Relaxed structures: Cmcm TiSi2(021) on P63/m PrBr3(10-10)

5 cells of TiSi2(021) on 4 of PrBr3(10-10), with [51-2] along [1-216]; the film is strained by +3.9% and +0.9% in the plane and −0.6% along its normal. The learned potential PET-MAD placed the film on the substrate, for up to three pairs of terminations. DFT then relaxed up to 6 Å on each side of the interface, with the rest of the substrate held and the rest of the film rigid, and the same atoms of each slab alone.

The interface (72 Br, 24 Pr, 80 Si and 40 Ti atoms), relaxed in r2SCAN+rVV10:
216
Lattice="8.8832 7.9343 0 -8.8832 7.9343 0 0 0 46.08" pbc="T T F"
Br -3.328 4.936 6.653
Br 1.114 4.937 6.653
Br -3.328 12.871 6.653
Br 1.114 12.871 6.653
Br 1.115 1.821 8.145
Br -3.326 9.755 8.145
Br 1.115 9.755 8.145
Br 5.557 9.755 8.145
Pr -1.104 3.993 8.457
Pr 3.337 3.993 8.457
Pr -1.104 11.927 8.457
Pr 3.337 11.927 8.457
Br -5.549 7.062 8.776
Br -1.107 7.062 8.776
Br 3.334 7.062 8.776
Br 7.776 7.062 8.776
Br -3.329 4.796 10.437
Br 1.113 4.796 10.437
Br -3.329 12.731 10.437
Br 1.113 12.731 10.437
Pr -7.773 7.913 10.738
Pr -3.332 7.913 10.738
Pr 1.11 7.913 10.738
Pr 5.552 7.913 10.738
Br -1.112 2.075 10.977
Br -5.553 10.009 10.977
Br -1.112 10.009 10.977
Br 3.33 10.009 10.977
Br -5.552 6.673 12.472
Br -1.11 6.673 12.472
Br 3.331 6.673 12.472
Br -1.11 14.608 12.472
Br 1.11 1.261 13.654
Br -3.331 9.195 13.654
Br 1.11 9.195 13.654
Br 5.552 9.195 13.654
Br -3.331 5.832 15.111
Br 1.11 5.832 15.111
Br 5.552 5.832 15.111
Br 1.11 13.767 15.111
Pr -5.552 7.934 15.353
Pr -1.11 7.934 15.353
Pr 3.331 7.934 15.353
Pr 7.773 7.934 15.353
Br -1.11 3.126 15.702
Br 3.331 3.126 15.702
Br -1.11 11.06 15.702
Br 3.331 11.06 15.702
Br -7.773 8.776 17.295
Br -3.331 8.776 17.295
Br 1.11 8.776 17.295
Br 5.552 8.776 17.295
Pr -3.331 3.967 17.644
Pr 1.11 3.967 17.644
Pr -3.331 11.902 17.644
Pr 1.11 11.902 17.644
Br -5.552 6.069 17.886
Br -1.11 6.069 17.886
Br 3.331 6.069 17.886
Br -1.11 14.004 17.886
Br -1.11 2.706 19.343
Br -5.552 10.641 19.343
Br -1.11 10.641 19.343
Br 3.331 10.641 19.343
Br -3.331 5.228 20.525
Br 1.11 5.228 20.525
Br 5.552 5.228 20.525
Br 1.11 13.162 20.525
Br 1.11 9.839 21.939
Br 5.554 9.84 21.939
Br 1.123 1.84 22.068
Br -3.341 9.774 22.068
Pr -1.062 3.949 22.223
Pr 3.333 3.895 22.213
Pr -1.157 11.883 22.222
Pr 3.332 11.983 22.244
Br 3.336 7.098 22.422
Br -5.548 7.078 22.598
Br -1.127 7.072 22.597
Br 7.797 7.072 22.597
Br -3.194 4.753 24.176
Br 1.189 4.799 24.152
Br -3.405 12.734 24.152
Br 0.974 12.689 24.174
Pr 1.153 7.946 24.301
Pr 5.518 7.946 24.301
Pr -7.751 7.835 24.743
Pr -3.343 7.832 24.746
Br -1.12 2.024 24.841
Br -1.092 9.957 24.842
Br 3.335 10.04 24.758
Br -5.546 9.928 24.936
Br -5.55 6.34 25.952
Br 3.338 6.838 26.195
Br -0.683 6.753 26.287
Br 7.36 6.757 26.289
Si -2.016 3.811 27.832
Si 1.559 3.805 27.838
Si -3.759 11.739 27.837
Si -0.183 11.747 27.831
Si 3.343 11.653 27.856
Si -7.41 8.26 28.032
Si -3.675 8.257 28.032
Si 3.342 8.426 28.431
Si -0.225 8.397 28.45
Si 6.909 8.396 28.452
Ti -3.785 5.498 28.864
Ti -0.231 5.532 28.869
Ti 3.342 5.507 28.862
Ti 1.587 13.434 28.862
Ti -1.968 13.466 28.869
Ti -0.184 2.228 29.119
Ti -5.541 10.151 29.096
Ti -2.015 10.162 29.119
Ti 1.551 10.152 29.135
Ti 5.134 10.151 29.135
Si -5.542 7.47 29.459
Si 1.563 7.317 29.636
Si 5.121 7.317 29.636
Si -2.067 7.391 29.631
Si -0.132 15.325 29.631
Si -1.981 4.092 30.118
Si 1.568 4.071 30.121
Si -3.768 12.005 30.121
Si -0.217 12.027 30.117
Si 3.342 12.024 30.128
Si -1.966 1.837 30.931
Si 1.581 1.816 30.922
Si -3.78 9.751 30.922
Si -0.233 9.772 30.93
Si 3.342 9.77 30.938
Si -7.291 6.512 31.26
Si -3.791 6.513 31.26
Si -0.224 6.5 31.289
Si 3.342 6.49 31.3
Si 6.908 6.5 31.289
Ti -3.763 3.832 31.948
Ti 1.564 11.766 31.948
Ti -0.217 3.84 31.96
Ti 3.342 3.844 31.966
Ti -1.982 11.774 31.96
Ti -0.203 0.386 32.204
Ti -5.541 8.321 32.187
Ti -1.996 8.321 32.204
Ti 1.565 8.313 32.205
Ti 5.119 8.313 32.205
Si -5.541 5.673 32.833
Si -2.002 5.674 32.833
Si 1.558 5.663 32.841
Si 5.127 5.663 32.841
Si -0.197 13.608 32.833
Si -1.988 2.421 33.236
Si 1.565 2.421 33.236
Si -3.765 10.355 33.236
Si -0.211 10.355 33.236
Si 3.342 10.355 33.236
Si -7.318 8.07 34.063
Si -3.765 8.07 34.063
Si -0.212 8.07 34.063
Si 3.342 8.07 34.063
Si 6.895 8.07 34.063
Si -3.764 4.802 34.432
Si -0.211 4.802 34.432
Si 3.343 4.802 34.432
Si -1.987 12.736 34.432
Si 1.566 12.736 34.432
Ti -0.212 2.175 35.054
Ti -5.542 10.109 35.054
Ti -1.989 10.109 35.054
Ti 1.565 10.109 35.054
Ti 5.118 10.109 35.054
Ti -5.541 6.646 35.308
Ti -1.987 6.646 35.308
Ti 1.566 6.646 35.308
Ti 5.119 6.646 35.308
Ti -0.211 14.581 35.308
Si -1.986 3.998 35.973
Si 1.567 3.998 35.973
Si -3.763 11.932 35.973
Si -0.21 11.932 35.973
Si 3.343 11.932 35.973
Si -7.32 8.734 36.383
Si -3.766 8.734 36.383
Si -0.213 8.734 36.383
Si 3.34 8.734 36.383
Si 6.893 8.734 36.383
Si -3.763 6.458 37.167
Si -0.21 6.458 37.167
Si 3.343 6.458 37.167
Si 6.896 6.458 37.167
Si 1.567 14.392 37.167
Si -0.209 3.105 37.601
Si 3.344 3.105 37.601
Si -1.986 11.039 37.601
Si 1.568 11.039 37.601
Si 5.121 11.039 37.601
Ti -0.213 0.434 38.214
Ti -5.543 8.368 38.214
Ti -1.99 8.368 38.214
Ti 1.564 8.368 38.214
Ti 5.117 8.368 38.214
Ti -5.539 4.973 38.407
Ti -1.985 4.973 38.407
Ti 1.568 4.973 38.407
Ti 5.121 4.973 38.407
Ti -0.209 12.907 38.407
Si -1.986 2.395 39.098
Si 1.567 2.395 39.098
Si -3.763 10.33 39.098
Si -0.21 10.33 39.098
Si 3.344 10.33 39.098
Si -7.316 6.642 39.466
Si -3.762 6.642 39.466
Si -0.209 6.642 39.466
Si 3.344 6.642 39.466
Si 6.897 6.642 39.466

The strained slab of Cmcm TiSi2(021) alone (80 Si and 40 Ti atoms), relaxed in r2SCAN+rVV10:
120
Lattice="8.8832 7.9343 0 -8.8832 7.9343 0 0 0 25.6" pbc="T T F"
Si -1.989 3.814 6.952
Si 1.565 3.814 6.952
Si -3.765 11.749 6.952
Si -0.212 11.749 6.952
Si 3.341 11.749 6.952
Si -7.318 8.098 7.265
Si -3.765 8.098 7.265
Si -0.212 8.098 7.265
Si 3.342 8.098 7.265
Si 6.895 8.098 7.265
Ti -3.765 5.514 8.02
Ti -0.212 5.514 8.02
Ti 3.341 5.514 8.02
Ti -1.988 13.448 8.02
Ti 1.565 13.448 8.02
Ti -0.212 2.145 8.229
Ti -5.542 10.08 8.229
Ti -1.989 10.08 8.229
Ti 1.565 10.08 8.229
Ti 5.118 10.08 8.229
Si -5.542 7.391 8.782
Si -1.989 7.391 8.782
Si 1.565 7.391 8.782
Si 5.118 7.391 8.782
Si -0.212 15.325 8.782
Si -1.989 3.993 9.243
Si 1.565 3.993 9.243
Si -3.765 11.928 9.243
Si -0.212 11.927 9.243
Si 3.341 11.928 9.243
Si 1.564 1.751 10.056
Si -3.765 9.686 10.056
Si -0.212 9.686 10.056
Si 3.341 9.686 10.056
Si 6.894 9.686 10.056
Si -3.765 6.509 10.444
Si -0.212 6.509 10.443
Si 3.341 6.508 10.443
Si 6.895 6.509 10.443
Si 1.565 14.443 10.443
Ti -3.765 3.846 11.107
Ti -0.212 3.846 11.107
Ti 3.341 3.846 11.107
Ti -1.989 11.78 11.107
Ti 1.565 11.78 11.107
Ti -0.212 0.381 11.381
Ti -5.542 8.315 11.381
Ti -1.989 8.315 11.381
Ti 1.565 8.315 11.381
Ti 5.118 8.315 11.381
Si -5.542 5.672 11.987
Si -1.989 5.672 11.987
Si 1.565 5.672 11.987
Si 5.118 5.672 11.987
Si -0.212 13.607 11.987
Si -1.989 2.421 12.388
Si 1.564 2.421 12.388
Si -3.765 10.355 12.388
Si -0.212 10.355 12.388
Si 3.341 10.355 12.388
Si -7.319 8.07 13.216
Si -3.766 8.07 13.216
Si -0.212 8.07 13.216
Si 3.341 8.07 13.216
Si 6.894 8.07 13.216
Si -3.765 4.801 13.584
Si -0.211 4.801 13.584
Si 3.342 4.801 13.584
Si -1.988 12.736 13.584
Si 1.565 12.736 13.584
Ti -0.213 2.174 14.206
Ti -5.543 10.109 14.206
Ti -1.989 10.109 14.206
Ti 1.564 10.109 14.206
Ti 5.117 10.109 14.206
Ti -5.542 6.646 14.46
Ti -1.988 6.646 14.46
Ti 1.565 6.646 14.46
Ti 5.118 6.646 14.46
Ti -0.212 14.58 14.46
Si -1.987 3.997 15.125
Si 1.566 3.997 15.125
Si -3.764 11.932 15.125
Si -0.211 11.932 15.125
Si 3.343 11.932 15.125
Si -7.321 8.734 15.535
Si -3.767 8.734 15.535
Si -0.214 8.734 15.535
Si 3.339 8.734 15.535
Si 6.893 8.734 15.535
Si -3.764 6.458 16.32
Si -0.211 6.458 16.32
Si 3.342 6.458 16.32
Si 6.896 6.458 16.32
Si 1.566 14.392 16.32
Si -0.21 3.105 16.753
Si 3.343 3.105 16.753
Si -1.986 11.039 16.753
Si 1.567 11.039 16.753
Si 5.12 11.039 16.753
Ti -0.214 0.434 17.366
Ti -5.544 8.368 17.366
Ti -1.99 8.368 17.366
Ti 1.563 8.368 17.366
Ti 5.116 8.368 17.366
Ti -5.54 4.973 17.559
Ti -1.986 4.973 17.559
Ti 1.567 4.973 17.559
Ti 5.12 4.973 17.559
Ti -0.21 12.907 17.559
Si -1.987 2.395 18.25
Si 1.566 2.395 18.25
Si -3.764 10.329 18.25
Si -0.21 10.329 18.25
Si 3.343 10.329 18.25
Si -7.317 6.642 18.618
Si -3.763 6.642 18.618
Si -0.21 6.642 18.618
Si 3.343 6.642 18.618
Si 6.897 6.642 18.618
